Relaxed surfaces of Cs2SiP2 (Ibam)

Miller indices refer to the conventional cell with roughly a = 7.5 Å, b = 14.2 Å, c = 6.2 Å. A slab's termination, or an adsorbate's site, needn't be the most stable one. Unless it was free, the lattice is the bulk crystal's, which may come from another functional.

A (010) slab (8 Cs, 8 P and 4 Si atoms), relaxed in r2SCAN:
20
Lattice="6.1938 0 0 0 7.5495 0 0 0 27.7645" pbc="T T F"
Cs 3.097 1.42 8.132
Cs 0 6.13 8.132
P 0 2.626 9.098
P 3.097 4.924 9.098
Si 1.548 3.775 10.324
Si 4.645 3.775 10.324
P 3.097 2.618 11.537
P 0 4.931 11.537
Cs 0 1.241 12.424
Cs 3.097 6.308 12.424
Cs 3.097 2.534 15.34
Cs 0 5.016 15.34
P 0 1.156 16.228
P 3.097 6.393 16.228
Si 1.548 0 17.441
Si 4.645 0 17.441
P 3.097 1.149 18.667
P 0 6.4 18.667
Cs 0 2.355 19.632
Cs 3.097 5.194 19.632

A (110) slab (8 Cs, 8 P and 4 Si atoms), relaxed in r2SCAN:
20
Lattice="6.1938 0 0 3.0969 8.085 0 0 0 29.4867" pbc="T T F"
Cs 6.194 0.756 8.32
P 3.097 0.579 9.835
Cs 6.194 5.033 10.138
P 3.097 6.494 10.955
Si 1.555 0.01 11.418
Si 4.639 0.01 11.418
P 6.194 1.635 11.844
Cs 3.097 3.091 12.554
P 6.194 7.507 12.991
Cs 3.097 7.412 14.635
Cs 6.194 4.198 14.852
P 3.097 4.102 16.495
Cs 3.097 0.433 16.933
P 6.194 1.89 17.642
Si 1.555 3.514 18.068
Si 4.639 3.514 18.068
P 6.194 5.116 18.532
Cs 3.097 6.577 19.349
P 3.097 2.945 19.651
Cs 6.194 2.769 21.167

A (130) slab (12 Cs, 12 P and 6 Si atoms), relaxed in r2SCAN:
30
Lattice="6.1938 0 0 3.0969 13.3924 0 0 0 30.7101" pbc="T T F"
Cs 6.194 5.866 8.23
P 3.097 6.176 9.722
Cs 3.097 9.615 10.796
P 6.194 8.107 10.986
Si 1.55 6.463 11.374
Si 4.644 6.463 11.374
Cs 3.097 3.153 11.693
P 6.194 4.835 11.719
Cs 6.194 11.728 12.32
P 3.097 6.758 13.025
P 3.097 12.429 13.705
Cs 6.194 7.425 14.522
Cs 6.194 2.608 14.744
P 3.097 0.983 14.894
Si 4.635 12.767 15.355
Si 7.753 12.767 15.355
P 6.194 11.159 15.816
Cs 3.097 9.534 15.966
Cs 3.097 4.717 16.188
P 3.097 13.105 17.005
P 6.194 5.384 17.685
Cs 3.097 0.414 18.39
P 3.097 7.307 18.991
Cs 6.194 8.989 19.017
Si 1.547 5.679 19.336
Si 4.647 5.679 19.336
P 3.097 4.035 19.725
Cs 6.194 2.527 19.914
P 6.194 5.966 20.988
Cs 3.097 6.276 22.48

A (100) slab (12 Cs, 12 P and 6 Si atoms), relaxed in r2SCAN:
30
Lattice="6.1938 0 0 0 14.2995 0 0 0 28.9654" pbc="T T F"
Cs 0 5.035 8.346
Cs 3.097 9.265 8.346
P 3.097 5.94 9.571
P 0 8.359 9.571
Si 1.548 7.15 10.737
Si 4.645 7.15 10.737
Cs 0 2.092 11.942
P 0 5.911 11.864
P 3.097 8.388 11.864
Cs 3.097 12.208 11.942
Cs 3.097 4.967 13.193
Cs 0 9.333 13.193
P 3.097 1.249 13.367
P 0 13.051 13.367
Si 1.548 0 14.483
Si 4.645 0 14.483
P 0 1.249 15.598
P 3.097 13.051 15.598
Cs 0 4.967 15.772
Cs 3.097 9.333 15.772
Cs 3.097 2.092 17.023
Cs 0 12.208 17.023
P 3.097 5.911 17.101
P 0 8.388 17.101
Si 1.548 7.15 18.228
Si 4.645 7.15 18.228
P 0 5.94 19.395
P 3.097 8.359 19.395
Cs 3.097 5.035 20.619
Cs 0 9.265 20.619
